Relaxed structures from a DFT study of a layer of atomic F on the Al/Ni-terminated NiAl(110) surface; 10.0 F atoms/nm²

They can include metastable forms, forms that only their symmetry keeps from distorting, and reference structures, such as a clean host or a free molecule. Many lattices were held, and may come from another functional. Learned potentials proposed many of the starting structures, and made any amorphous part.

A slab (36 Al, 7 F and 36 Ni atoms), relaxed in rev-vdW-DF2 with the first 24 atoms held:
79
Lattice="8.6358 0 0 -2.8786 8.1419 0 0 0 23.7" pbc="T T F"
Ni 0 0 5.5
Al 6.237 0.678 5.5
Ni 3.838 1.357 5.5
Al 1.439 2.035 5.5
Ni -0.96 2.714 5.5
Al 5.277 3.392 5.5
Ni 2.879 4.071 5.5
Al 0.48 4.75 5.5
Ni -1.919 5.428 5.5
Al 4.318 6.106 5.5
Ni 1.919 6.785 5.5
Al -0.48 7.463 5.5
Al 4.318 0 7.535
Ni 1.919 0.678 7.535
Al -0.48 1.357 7.535
Ni 5.757 2.035 7.535
Al 3.358 2.714 7.535
Ni 0.959 3.392 7.535
Al -1.439 4.071 7.535
Ni 4.798 4.75 7.535
Al 2.399 5.428 7.535
Ni 0 6.106 7.535
Al -2.399 6.785 7.535
Ni 3.838 7.463 7.535
Al 6.246 0.659 9.541
Al 5.269 3.411 9.54
Al 4.319 6.106 9.548
Ni 3.842 1.357 9.574
Al 1.44 2.034 9.563
Ni 7.672 2.713 9.574
Ni 2.864 4.077 9.581
Al 0.477 4.747 9.559
Ni -1.919 5.438 9.577
Ni 1.921 6.775 9.577
Al -0.476 7.466 9.562
Ni -2.863 8.135 9.582
Ni 5.757 2.036 11.475
Ni 1.917 0.672 11.599
Al -0.466 1.355 11.623
Al 3.345 2.714 11.623
Ni 0.963 3.398 11.593
Al -1.436 4.083 11.62
Ni 4.778 4.78 11.568
Ni 0.003 6.106 11.574
Ni 3.858 7.429 11.571
Al 1.436 8.13 11.621
Al 2.401 5.434 11.654
Al 6.237 6.776 11.657
Al 6.219 0.731 13.432
Al 5.294 3.337 13.431
Al 1.439 2.036 13.592
Al 0.476 4.769 13.563
Al -0.474 7.438 13.57
Ni 3.815 1.338 13.74
Ni -0.939 2.728 13.732
Al 4.32 6.104 13.666
Ni 2.892 4.095 13.794
Ni 6.692 5.431 13.818
Ni 1.946 6.774 13.817
Ni 5.745 8.12 13.784
Ni 4.918 4.373 15.349
Ni 3.72 7.833 15.348
Ni 1.915 0.631 15.415
Ni 5.764 2.035 15.397
Ni 0.956 3.439 15.415
Ni -0.007 6.094 15.439
Al 3.329 2.658 16.045
Al 4.298 0.027 16.056
Al -0.452 1.405 16.057
Al -1.423 4.035 16.076
Al 2.61 5.497 16.083
Al 6.029 6.707 16.081
F 4.308 6.103 16.87
F 0.124 0.026 17.27
F 3.743 1.319 17.344
F 2.731 4.031 17.263
F -1.806 5.484 17.278
F 1.767 6.706 17.259
F -0.841 2.75 17.359

A slab (36 Al, 7 F and 36 Ni atoms), relaxed in rev-vdW-DF2 with the first 24 atoms held:
79
Lattice="8.6358 0 0 -2.8786 8.1419 0 0 0 23.7" pbc="T T F"
Ni 0 0 5.5
Al 6.237 0.678 5.5
Ni 3.838 1.357 5.5
Al 1.439 2.035 5.5
Ni -0.96 2.714 5.5
Al 5.277 3.392 5.5
Ni 2.879 4.071 5.5
Al 0.48 4.75 5.5
Ni -1.919 5.428 5.5
Al 4.318 6.106 5.5
Ni 1.919 6.785 5.5
Al -0.48 7.463 5.5
Al 4.318 0 7.535
Ni 1.919 0.678 7.535
Al -0.48 1.357 7.535
Ni 5.757 2.035 7.535
Al 3.358 2.714 7.535
Ni 0.959 3.392 7.535
Al -1.439 4.071 7.535
Ni 4.798 4.75 7.535
Al 2.399 5.428 7.535
Ni 0 6.106 7.535
Al -2.399 6.785 7.535
Ni 3.838 7.463 7.535
Al 1.445 2.016 9.541
Al 0.469 4.767 9.541
Al -0.482 7.463 9.548
Al 6.238 0.68 9.56
Ni 3.85 1.35 9.581
Ni -0.958 2.714 9.574
Al 5.275 3.392 9.562
Ni 2.873 4.07 9.575
Ni 6.699 5.434 9.583
Al 4.312 6.104 9.561
Ni 1.915 6.794 9.577
Ni 5.756 8.131 9.578
Ni 0.954 3.39 11.477
Ni 1.934 0.647 11.569
Al 8.147 1.343 11.62
Ni 5.747 2.028 11.593
Al 3.366 2.712 11.623
Al 7.178 4.07 11.623
Ni 4.794 4.754 11.594
Al 2.396 5.438 11.621
Ni -0.023 6.137 11.57
Ni 3.831 7.462 11.575
Al 6.233 6.79 11.658
Al 1.432 8.134 11.655
Al 1.416 2.088 13.433
Al 0.492 4.695 13.433
Al 6.236 0.657 13.565
Al 5.271 3.391 13.588
Al 4.308 6.127 13.565
Ni 7.649 2.698 13.734
Ni 2.897 4.087 13.74
Al -0.488 7.462 13.664
Ni 3.819 1.331 13.791
Ni -1.914 5.447 13.789
Ni 1.888 6.792 13.817
Ni -2.861 8.134 13.818
Ni 1.795 1.046 15.349
Ni 0.111 5.737 15.349
Ni 5.75 1.994 15.414
Ni 0.947 3.39 15.398
Ni 4.795 4.794 15.411
Ni 3.838 7.464 15.436
Al 3.377 2.766 16.042
Al 8.133 1.386 16.065
Al 7.164 4.019 16.054
Al 2.411 5.397 16.054
Al -2.192 6.857 16.079
Al 1.221 8.068 16.084
F -0.478 7.466 16.875
F 3.987 1.393 17.26
F 2.972 4.107 17.342
F 6.584 5.398 17.268
F 2.063 6.86 17.26
F 5.624 8.073 17.268
F 7.546 2.669 17.351

A slab (36 Al, 7 F and 36 Ni atoms), relaxed in rev-vdW-DF2 with the first 24 atoms held:
79
Lattice="8.6358 0 0 -2.8786 8.1419 0 0 0 23.7" pbc="T T F"
Ni 0 0 5.5
Al 6.237 0.678 5.5
Ni 3.838 1.357 5.5
Al 1.439 2.035 5.5
Ni -0.96 2.714 5.5
Al 5.277 3.392 5.5
Ni 2.879 4.071 5.5
Al 0.48 4.75 5.5
Ni -1.919 5.428 5.5
Al 4.318 6.106 5.5
Ni 1.919 6.785 5.5
Al -0.48 7.463 5.5
Al 4.318 0 7.535
Ni 1.919 0.678 7.535
Al -0.48 1.357 7.535
Ni 5.757 2.035 7.535
Al 3.358 2.714 7.535
Ni 0.959 3.392 7.535
Al -1.439 4.071 7.535
Ni 4.798 4.75 7.535
Al 2.399 5.428 7.535
Ni 0 6.106 7.535
Al -2.399 6.785 7.535
Ni 3.838 7.463 7.535
Al 1.451 2.019 9.548
Al 4.308 6.122 9.548
Ni 0.001 0 9.572
Al 6.24 0.679 9.559
Ni 3.852 1.343 9.582
Ni -0.944 2.707 9.575
Al 5.283 3.381 9.556
Ni 2.878 4.071 9.569
Al 0.474 4.763 9.556
Ni 6.7 5.436 9.574
Ni 1.907 6.799 9.581
Al -0.482 7.463 9.559
Ni 0.964 3.369 11.516
Ni 4.797 4.777 11.522
Ni 1.934 0.655 11.594
Al 8.152 1.346 11.636
Ni 5.771 2.002 11.594
Al 3.364 2.71 11.608
Al -1.438 4.072 11.604
Al 2.397 5.435 11.608
Ni -0.013 6.142 11.595
Al -2.392 6.798 11.637
Ni 3.829 7.485 11.591
Al 1.441 8.141 11.672
Al 1.431 2.05 13.51
Al 5.266 3.446 13.467
Al 0.497 4.695 13.462
Al 4.329 6.1 13.518
Al 6.235 0.653 13.672
Ni 7.644 2.695 13.75
Ni 2.883 4.075 13.709
Ni -1.886 5.449 13.749
Al -0.47 7.49 13.685
Ni 0.005 -0.001 13.754
Ni 3.814 1.375 13.771
Ni 1.943 6.767 13.781
Ni 5.662 2.263 15.338
Ni 0.101 5.846 15.342
Ni 0.981 3.409 15.399
Ni 4.767 4.727 15.391
Ni 1.757 0.934 15.469
Ni 3.979 7.25 15.467
Al 4.323 0.008 15.883
Al 8.038 1.474 16.015
Al -1.434 4.074 16.031
Al -2.271 6.689 15.978
Al 3.324 2.736 16.077
Al 2.42 5.41 16.077
F -1.458 7.768 17.113
F 7.442 0.259 17.158
F 3.97 1.311 17.203
F 1.788 6.849 17.202
F -0.931 2.84 17.312
F 6.49 5.276 17.262
F 2.906 4.089 17.368

A slab (36 Al, 7 F and 36 Ni atoms), relaxed in rev-vdW-DF2 with the first 24 atoms held:
79
Lattice="8.6358 0 0 -2.8786 8.1419 0 0 0 23.7" pbc="T T F"
Ni 0 0 5.5
Al 6.237 0.678 5.5
Ni 3.838 1.357 5.5
Al 1.439 2.035 5.5
Ni -0.96 2.714 5.5
Al 5.277 3.392 5.5
Ni 2.879 4.071 5.5
Al 0.48 4.75 5.5
Ni -1.919 5.428 5.5
Al 4.318 6.106 5.5
Ni 1.919 6.785 5.5
Al -0.48 7.463 5.5
Al 4.318 0 7.535
Ni 1.919 0.678 7.535
Al -0.48 1.357 7.535
Ni 5.757 2.035 7.535
Al 3.358 2.714 7.535
Ni 0.959 3.392 7.535
Al -1.439 4.071 7.535
Ni 4.798 4.75 7.535
Al 2.399 5.428 7.535
Ni 0 6.106 7.535
Al -2.399 6.785 7.535
Ni 3.838 7.463 7.535
Al 1.448 2.016 9.541
Al 0.471 4.769 9.541
Al -0.48 7.463 9.548
Al 6.241 0.681 9.561
Ni 3.854 1.35 9.583
Ni -0.956 2.715 9.573
Al 5.277 3.393 9.564
Ni 2.874 4.07 9.573
Ni 6.701 5.434 9.582
Al 4.314 6.104 9.56
Ni 1.918 6.795 9.577
Ni 5.759 8.132 9.577
Ni 0.96 3.393 11.477
Ni 1.939 0.646 11.571
Al 8.153 1.345 11.62
Ni 5.756 2.029 11.595
Al 3.372 2.713 11.622
Al 7.183 4.072 11.622
Ni 4.799 4.756 11.595
Al 2.402 5.441 11.62
Ni -0.02 6.139 11.571
Ni 3.839 7.463 11.573
Al -2.398 6.792 11.656
Al 1.438 8.135 11.656
Al 1.421 2.089 13.433
Al 0.497 4.695 13.434
Al 6.24 0.656 13.566
Al 5.277 3.392 13.587
Al 4.314 6.129 13.566
Ni 7.651 2.697 13.735
Ni 2.902 4.086 13.733
Al -0.48 7.463 13.666
Ni 3.823 1.335 13.787
Ni -1.906 5.45 13.788
Ni 1.892 6.791 13.817
Ni -2.853 8.135 13.817
Ni 1.799 1.046 15.349
Ni 0.117 5.738 15.35
Ni 5.751 1.993 15.412
Ni 0.959 3.392 15.399
Ni 4.8 4.792 15.412
Ni 3.835 7.463 15.437
Al 3.381 2.765 16.047
Al 7.172 4.019 16.048
Al 8.136 1.386 16.058
Al 2.415 5.398 16.058
Al -2.183 6.859 16.082
Al 1.22 8.068 16.081
F -0.486 7.461 16.886
F 3.976 1.39 17.265
F 7.565 2.672 17.345
F 2.996 4.114 17.345
F 6.566 5.39 17.263
F 2.056 6.858 17.263
F 5.609 8.066 17.262

A slab (36 Al, 7 F and 36 Ni atoms), relaxed in rev-vdW-DF2 with the first 24 atoms held:
79
Lattice="8.6358 0 0 -2.8786 8.1419 0 0 0 23.7" pbc="T T F"
Ni 0 0 5.5
Al 6.237 0.678 5.5
Ni 3.838 1.357 5.5
Al 1.439 2.035 5.5
Ni -0.96 2.714 5.5
Al 5.277 3.392 5.5
Ni 2.879 4.071 5.5
Al 0.48 4.75 5.5
Ni -1.919 5.428 5.5
Al 4.318 6.106 5.5
Ni 1.919 6.785 5.5
Al -0.48 7.463 5.5
Al 4.318 0 7.535
Ni 1.919 0.678 7.535
Al -0.48 1.357 7.535
Ni 5.757 2.035 7.535
Al 3.358 2.714 7.535
Ni 0.959 3.392 7.535
Al -1.439 4.071 7.535
Ni 4.798 4.75 7.535
Al 2.399 5.428 7.535
Ni 0 6.106 7.535
Al -2.399 6.785 7.535
Ni 3.838 7.463 7.535
Al 6.237 0.679 9.549
Al 5.287 3.373 9.541
Al 4.309 6.126 9.541
Ni -0.001 0.01 9.577
Ni 3.84 1.347 9.577
Al 1.444 2.037 9.56
Ni -0.942 2.706 9.583
Ni 2.884 4.071 9.573
Al 0.48 4.749 9.564
Ni 6.713 5.429 9.573
Ni 1.902 6.793 9.583
Al -0.484 7.462 9.561
Ni 4.799 4.75 11.476
Ni 1.92 0.679 11.576
Ni 5.779 2.003 11.573
Al 3.357 2.701 11.621
Ni 0.96 3.383 11.594
Al -1.424 4.07 11.62
Al 2.387 5.429 11.621
Ni 0.002 6.116 11.594
Al -2.395 6.798 11.621
Ni 3.819 7.496 11.573
Al 4.32 0.009 11.658
Al 8.157 1.349 11.657
Al 5.263 3.448 13.435
Al 4.337 6.052 13.435
Al 1.443 2.015 13.571
Al 0.482 4.75 13.582
Al -0.479 7.485 13.57
Al 6.239 0.679 13.668
Ni 2.857 4.053 13.733
Ni -1.893 5.447 13.731
Ni 8.613 0.005 13.816
Ni 3.866 1.354 13.818
Ni 7.665 2.69 13.789
Ni 1.937 6.81 13.79
Ni 1.925 0.679 15.436
Ni 5.643 2.404 15.351
Ni 0.959 3.364 15.414
Ni 4.801 4.751 15.402
Ni 0.011 6.14 15.413
Ni 3.96 7.097 15.351
Al -1.414 4.124 16.045
Al 4.545 0.078 16.086
Al 7.94 1.282 16.08
Al 3.348 2.745 16.059
Al 2.383 5.379 16.051
Al -2.378 6.757 16.055
F 6.243 0.682 16.896
F 0.155 0.081 17.259
F 3.696 1.281 17.264
F -0.799 2.753 17.259
F 2.762 4.022 17.347
F -1.79 5.48 17.342
F 1.775 6.751 17.266

A slab (36 Al, 7 F and 36 Ni atoms), relaxed in rev-vdW-DF2 with the first 24 atoms held:
79
Lattice="8.6358 0 0 -2.8786 8.1419 0 0 0 23.7" pbc="T T F"
Ni 0 0 5.5
Al 6.237 0.678 5.5
Ni 3.838 1.357 5.5
Al 1.439 2.035 5.5
Ni -0.96 2.714 5.5
Al 5.277 3.392 5.5
Ni 2.879 4.071 5.5
Al 0.48 4.75 5.5
Ni -1.919 5.428 5.5
Al 4.318 6.106 5.5
Ni 1.919 6.785 5.5
Al -0.48 7.463 5.5
Al 4.318 0 7.535
Ni 1.919 0.678 7.535
Al -0.48 1.357 7.535
Ni 5.757 2.035 7.535
Al 3.358 2.714 7.535
Ni 0.959 3.392 7.535
Al -1.439 4.071 7.535
Ni 4.798 4.75 7.535
Al 2.399 5.428 7.535
Ni 0 6.106 7.535
Al -2.399 6.785 7.535
Ni 3.838 7.463 7.535
Ni 8.634 0.003 9.583
Al 6.238 0.689 9.558
Ni 3.834 1.356 9.564
Al 1.436 2.034 9.56
Ni -0.956 2.717 9.59
Al 5.283 3.387 9.559
Ni 2.878 4.063 9.556
Al 0.479 4.75 9.558
Ni -1.916 5.426 9.584
Al 4.321 6.105 9.553
Ni 1.918 6.792 9.556
Al -0.484 7.462 9.56
Al 4.32 0.003 11.613
Ni 1.917 0.68 11.579
Al -0.476 1.358 11.649
Ni 5.765 2.042 11.602
Al 3.361 2.714 11.616
Ni 0.962 3.394 11.579
Ni 4.803 4.739 11.559
Al 2.396 5.428 11.595
Ni -0.002 6.104 11.58
Al -2.398 6.785 11.635
Ni 3.836 7.473 11.552
Al -1.434 4.075 11.651
Al 4.296 6.101 13.521
Al 6.254 0.66 13.588
Al 1.44 2.033 13.575
Al 5.275 3.418 13.601
Al 0.498 4.758 13.585
Al -0.471 7.47 13.563
Ni 3.849 1.365 13.703
Ni 2.874 4.061 13.659
Ni 1.913 6.791 13.659
Ni -0.96 2.724 13.779
Ni -1.92 5.44 13.776
Ni -2.87 8.126 13.78
Ni 1.915 0.664 15.417
Ni 5.743 2.011 15.437
Ni 0.944 3.36 15.412
Ni -0.032 6.139 15.406
Ni 4.742 4.857 15.458
Ni 3.855 7.362 15.456
Al 3.409 2.812 15.932
Al 1.53 8.094 15.944
Al 8.066 1.314 16.044
Al 7.066 4.046 16.038
Al 6.181 6.774 16.113
F 3.516 1.26 17.103
F 2.466 3.937 17.202
Al 3.165 5.701 17.206
F 1.533 6.655 17.239
F 0.218 0.108 17.306
F -0.765 2.801 17.256
F -1.655 5.494 17.287
F 3.677 5.854 18.789

A slab (36 Al, 7 F and 36 Ni atoms), relaxed in rev-vdW-DF2 with the first 24 atoms held:
79
Lattice="8.6358 0 0 -2.8786 8.1419 0 0 0 23.7" pbc="T T F"
Ni 0 0 5.5
Al 6.237 0.678 5.5
Ni 3.838 1.357 5.5
Al 1.439 2.035 5.5
Ni -0.96 2.714 5.5
Al 5.277 3.392 5.5
Ni 2.879 4.071 5.5
Al 0.48 4.75 5.5
Ni -1.919 5.428 5.5
Al 4.318 6.106 5.5
Ni 1.919 6.785 5.5
Al -0.48 7.463 5.5
Al 4.318 0 7.535
Ni 1.919 0.678 7.535
Al -0.48 1.357 7.535
Ni 5.757 2.035 7.535
Al 3.358 2.714 7.535
Ni 0.959 3.392 7.535
Al -1.439 4.071 7.535
Ni 4.798 4.75 7.535
Al 2.399 5.428 7.535
Ni 0 6.106 7.535
Al -2.399 6.785 7.535
Ni 3.838 7.463 7.535
Al 6.23 0.682 9.55
Ni 3.834 1.368 9.589
Al 1.442 2.035 9.565
Ni -0.955 2.717 9.553
Al 5.276 3.396 9.552
Ni 2.882 4.061 9.598
Al 0.489 4.742 9.564
Ni -1.911 5.429 9.556
Al 4.316 6.094 9.55
Ni 1.918 6.782 9.592
Al -0.479 7.475 9.56
Ni 5.748 8.139 9.552
Ni 3.841 7.457 11.537
Al 4.315 0.01 11.636
Ni 1.92 0.701 11.601
Al -0.471 1.358 11.599
Ni 5.753 2.056 11.557
Ni 0.978 3.368 11.61
Al -1.436 4.071 11.6
Ni 4.795 4.733 11.581
Al 2.401 5.422 11.646
Ni 0.004 6.114 11.558
Al 6.235 6.786 11.597
Al 3.355 2.706 11.679
Al 6.245 0.674 13.51
Al 0.474 4.781 13.533
Al -0.472 7.439 13.535
Ni -0.002 0.009 13.613
Ni -0.955 2.703 13.608
Al 5.287 3.377 13.609
Ni 6.688 5.42 13.623
Al 4.298 6.127 13.554
Al 1.425 2.024 13.717
Ni 3.813 1.359 13.838
Ni 2.855 4.035 13.808
Ni 1.921 6.8 13.773
Ni 5.922 1.927 15.438
Ni 4.839 4.86 15.421
Ni 3.899 7.552 15.442
Ni 1.806 0.245 15.492
Ni 0.557 3.654 15.483
Ni -0.209 6.035 15.456
Al 3.645 2.791 15.99
Al 2.396 5.423 15.967
Al 1.431 8.12 16.007
Al 6.962 4.016 16.449
Al 6.067 6.706 16.473
F 0.814 1.819 16.67
Al 7.773 1.222 16.87
F 2.696 3.923 17.144
F 3.631 1.345 17.181
F 1.834 6.721 17.241
F 6.671 5.403 17.697
F 7.37 2.733 17.856
F 5.535 7.949 17.865

A slab (36 Al, 7 F and 36 Ni atoms), relaxed in rev-vdW-DF2 with the first 24 atoms held:
79
Lattice="8.6358 0 0 -2.8786 8.1419 0 0 0 23.7" pbc="T T F"
Ni 0 0 5.5
Al 6.237 0.678 5.5
Ni 3.838 1.357 5.5
Al 1.439 2.035 5.5
Ni -0.96 2.714 5.5
Al 5.277 3.392 5.5
Ni 2.879 4.071 5.5
Al 0.48 4.75 5.5
Ni -1.919 5.428 5.5
Al 4.318 6.106 5.5
Ni 1.919 6.785 5.5
Al -0.48 7.463 5.5
Al 4.318 0 7.535
Ni 1.919 0.678 7.535
Al -0.48 1.357 7.535
Ni 5.757 2.035 7.535
Al 3.358 2.714 7.535
Ni 0.959 3.392 7.535
Al -1.439 4.071 7.535
Ni 4.798 4.75 7.535
Al 2.399 5.428 7.535
Ni 0 6.106 7.535
Al -2.399 6.785 7.535
Ni 3.838 7.463 7.535
Al 1.42 2.034 9.531
Al 5.281 3.407 9.536
Al 6.245 0.657 9.578
Ni 3.841 1.332 9.554
Ni 7.663 2.712 9.6
Ni 2.868 4.09 9.552
Al 0.471 4.754 9.557
Ni 6.714 5.433 9.599
Al 4.317 6.117 9.564
Ni 1.923 6.789 9.563
Al -0.479 7.449 9.562
Ni -2.874 8.131 9.594
Ni 1.866 0.693 11.524
Ni 5.774 2.093 11.529
Al 3.35 2.717 11.496
Ni 0.893 3.349 11.55
Al 4.299 0.04 11.643
Al 8.132 1.334 11.649
Ni 4.852 4.771 11.559
Al 2.407 5.385 11.605
Ni 0.005 6.094 11.59
Al -1.428 4.09 11.675
Al 6.23 6.778 11.673
Ni 3.839 7.408 11.658
F 3.291 2.861 13.404
Al 6.224 0.739 13.548
Ni 1.904 6.719 13.525
Al 1.487 2.015 13.59
Al 5.234 3.363 13.56
Al -0.519 7.465 13.565
Al 0.555 4.728 13.655
Ni -0.91 2.74 13.795
Ni 6.709 5.426 13.831
Al 4.264 6.064 13.779
Ni 5.7 8.105 13.763
Ni 4.058 0.636 14.674
Ni 2.539 5.115 15.373
Ni 1.787 0.699 15.507
Ni 5.745 2.114 15.482
Ni 4.869 4.501 15.524
Ni 0.147 6.228 15.541
Ni 3.2 7.606 15.476
Ni 1.013 3.274 15.559
Al 8.028 1.233 15.992
Al -1.311 4.106 16.029
Al -2.293 6.747 16.002
Al 3.321 2.696 16.176
Al 3.873 0.024 16.873
F 5.321 7.838 17.148
F 7.613 2.63 17.254
F 6.468 5.326 17.261
Al 1.443 5.378 17.406
F 3.661 1.616 17.758
F 1.62 7.103 18.2
F 1.424 4.453 18.799

A slab (36 Al, 7 F and 36 Ni atoms), relaxed in rev-vdW-DF2 with the first 24 atoms held:
79
Lattice="8.6358 0 0 -2.8786 8.1419 0 0 0 23.7" pbc="T T F"
Ni 0 0 5.5
Al 6.237 0.678 5.5
Ni 3.838 1.357 5.5
Al 1.439 2.035 5.5
Ni -0.96 2.714 5.5
Al 5.277 3.392 5.5
Ni 2.879 4.071 5.5
Al 0.48 4.75 5.5
Ni -1.919 5.428 5.5
Al 4.318 6.106 5.5
Ni 1.919 6.785 5.5
Al -0.48 7.463 5.5
Al 4.318 0 7.535
Ni 1.919 0.678 7.535
Al -0.48 1.357 7.535
Ni 5.757 2.035 7.535
Al 3.358 2.714 7.535
Ni 0.959 3.392 7.535
Al -1.439 4.071 7.535
Ni 4.798 4.75 7.535
Al 2.399 5.428 7.535
Ni 0 6.106 7.535
Al -2.399 6.785 7.535
Ni 3.838 7.463 7.535
Ni 3.836 1.355 9.3
Al 6.25 0.691 9.587
Al 1.427 2.024 9.592
Ni -0.952 2.732 9.589
Al 5.288 3.391 9.577
Ni 2.882 4.046 9.642
Al 0.493 4.756 9.575
Ni -1.918 5.427 9.565
Al 4.305 6.102 9.567
Ni 1.912 6.809 9.643
Al -0.49 7.463 9.584
Ni 5.754 8.128 9.59
F 3.851 1.364 11.387
Ni 0.944 3.388 11.618
Ni 4.821 4.74 11.585
Ni -0.025 6.116 11.609
Ni 3.852 7.468 11.603
Ni 1.677 0.551 11.678
Al -0.478 1.356 11.688
Ni 6.005 2.165 11.667
Al -1.406 4.128 11.678
Al 2.398 5.428 11.698
Al 6.203 6.729 11.677
Al 3.256 2.986 11.886
Al 1.53 7.869 11.883
Al 0.48 4.759 13.645
Al 4.313 6.093 13.639
Al 6.228 0.699 13.671
Al 1.437 2.006 13.679
Al 5.276 3.386 13.669
Al -0.489 7.471 13.678
Ni -0.944 2.733 13.819
Ni -1.912 5.431 13.835
Ni 5.745 8.124 13.814
Ni 2.859 4.092 14.01
Ni 1.941 6.762 14
Ni 3.832 1.352 14.191
Ni 0.978 3.412 15.517
Ni 0.03 6.116 15.52
Ni 1.924 0.664 15.573
Ni 5.807 2.071 15.589
Ni 4.822 4.754 15.555
Ni 3.876 7.464 15.551
Al 8.1 1.339 16.079
Al 7.156 4.059 16.094
Al 6.171 6.748 16.089
Al 4.433 0.04 16.296
Al 3.451 2.739 16.299
Al 2.52 5.468 16.281
F 0.457 0.16 17.276
F -0.486 2.871 17.284
F -1.526 5.558 17.307
F 3.764 1.325 17.547
F 2.74 4.019 17.516
F 1.752 6.72 17.508

A slab (36 Al, 7 F and 36 Ni atoms), relaxed in rev-vdW-DF2 with the first 24 atoms held:
79
Lattice="8.6358 0 0 -2.8786 8.1419 0 0 0 23.7" pbc="T T F"
Ni 0 0 5.5
Al 6.237 0.678 5.5
Ni 3.838 1.357 5.5
Al 1.439 2.035 5.5
Ni -0.96 2.714 5.5
Al 5.277 3.392 5.5
Ni 2.879 4.071 5.5
Al 0.48 4.75 5.5
Ni -1.919 5.428 5.5
Al 4.318 6.106 5.5
Ni 1.919 6.785 5.5
Al -0.48 7.463 5.5
Al 4.318 0 7.535
Ni 1.919 0.678 7.535
Al -0.48 1.357 7.535
Ni 5.757 2.035 7.535
Al 3.358 2.714 7.535
Ni 0.959 3.392 7.535
Al -1.439 4.071 7.535
Ni 4.798 4.75 7.535
Al 2.399 5.428 7.535
Ni 0 6.106 7.535
Al -2.399 6.785 7.535
Ni 3.838 7.463 7.535
Ni 7.675 2.712 9.297
Ni -0.007 0.024 9.643
Al 6.226 0.679 9.584
Ni 3.837 1.343 9.592
Al 1.454 2.048 9.585
Al 5.265 3.38 9.593
Ni 2.887 4.09 9.59
Al 0.491 4.748 9.574
Ni 6.718 5.403 9.643
Al 4.331 6.114 9.574
Ni 1.921 6.784 9.564
Al -0.492 7.459 9.565
F -0.943 2.722 11.377
Ni 1.932 0.681 11.597
Ni 4.782 4.747 11.616
Ni 0.021 6.097 11.58
Ni 3.814 7.472 11.609
Ni 5.516 1.909 11.68
Al 3.36 2.712 11.688
Ni 1.207 3.521 11.664
Al 2.431 5.485 11.677
Al 6.235 6.785 11.702
Al 1.405 8.086 11.678
Al 8.245 1.086 11.888
Al 7.093 4.34 11.892
Al 4.315 6.115 13.644
Al -0.484 7.45 13.636
Al 6.226 0.684 13.682
Al 1.43 2.054 13.669
Al 5.272 3.365 13.68
Al 0.477 4.744 13.667
Ni 3.826 1.339 13.814
Ni 2.889 4.088 13.818
Ni 1.923 6.787 13.832
Ni 6.695 5.452 14.009
Ni -2.861 8.115 14.003
Ni 7.667 2.709 14.186
Ni 1.954 0.68 15.544
Ni 4.811 4.772 15.517
Ni 3.867 7.464 15.525
Ni 5.759 2.023 15.573
Ni 1.005 3.429 15.582
Ni 0.023 6.109 15.552
Al 3.294 2.697 16.08
Al 2.351 5.417 16.097
Al 1.362 8.107 16.091
Al -0.362 1.397 16.287
Al -1.345 4.098 16.291
Al -2.275 6.826 16.274
F 4.283 1.519 17.277
F 3.327 4.227 17.291
F 2.316 6.924 17.304
F 7.6 2.679 17.539
F 6.569 5.371 17.509
F 5.594 8.081 17.503

A slab (36 Al, 7 F and 36 Ni atoms), relaxed in rev-vdW-DF2 with the first 24 atoms held:
79
Lattice="8.6358 0 0 -2.8786 8.1419 0 0 0 23.7" pbc="T T F"
Ni 0 0 5.5
Al 6.237 0.678 5.5
Ni 3.838 1.357 5.5
Al 1.439 2.035 5.5
Ni -0.96 2.714 5.5
Al 5.277 3.392 5.5
Ni 2.879 4.071 5.5
Al 0.48 4.75 5.5
Ni -1.919 5.428 5.5
Al 4.318 6.106 5.5
Ni 1.919 6.785 5.5
Al -0.48 7.463 5.5
Al 4.318 0 7.535
Ni 1.919 0.678 7.535
Al -0.48 1.357 7.535
Ni 5.757 2.035 7.535
Al 3.358 2.714 7.535
Ni 0.959 3.392 7.535
Al -1.439 4.071 7.535
Ni 4.798 4.75 7.535
Al 2.399 5.428 7.535
Ni 0 6.106 7.535
Al -2.399 6.785 7.535
Ni 3.838 7.463 7.535
Ni -0.004 0.028 9.549
Al 4.309 6.102 9.523
Al -0.467 7.464 9.545
Al 6.225 0.686 9.566
Ni 3.824 1.362 9.596
Al 1.432 2.053 9.582
Ni 7.673 2.701 9.563
Al 5.274 3.38 9.554
Ni 2.875 4.072 9.597
Al 0.482 4.735 9.566
Ni -1.912 5.411 9.554
Ni 1.919 6.773 9.592
Ni 4.732 4.759 11.521
Al -2.398 6.785 11.496
Ni 3.805 7.395 11.53
Al 4.325 0.006 11.642
Ni 1.966 0.667 11.559
Al 8.162 1.302 11.648
Ni 5.746 2.052 11.602
Al -1.452 4.106 11.595
Ni 0.056 6.123 11.566
Al 3.346 2.728 11.66
Ni 0.922 3.411 11.657
Al 2.371 5.398 11.673
F -2.333 6.625 13.403
Ni 7.614 2.74 13.514
Al 6.215 0.613 13.571
Al 1.469 2.014 13.597
Al 5.303 3.499 13.605
Al 4.351 6.146 13.595
Al -0.538 7.453 13.604
Ni 3.884 1.406 13.745
Ni 1.854 6.721 13.733
Ni 2.868 4.109 13.823
Al 0.407 4.726 13.794
Ni 8.331 0.647 14.677
Ni -1.539 4.45 15.334
Ni 1.943 0.623 15.495
Ni 5.968 2.117 15.461
Ni 0.415 2.86 15.495
Ni 4.741 4.821 15.568
Ni -0.035 6.372 15.597
Ni 3.715 7.273 15.57
Al 4.456 0.126 15.875
Al 3.462 2.67 15.885
Al 2.339 5.339 16.147
Al 6.201 6.75 16.173
Al 7.715 0.944 16.873
F 2.548 3.696 17.101
F 3.647 1.253 17.184
F 1.144 5.818 17.344
Al 6.418 3.538 17.369
F 5.792 7.798 17.761
F 7.519 2.194 18.166
F 5.869 4.263 18.771
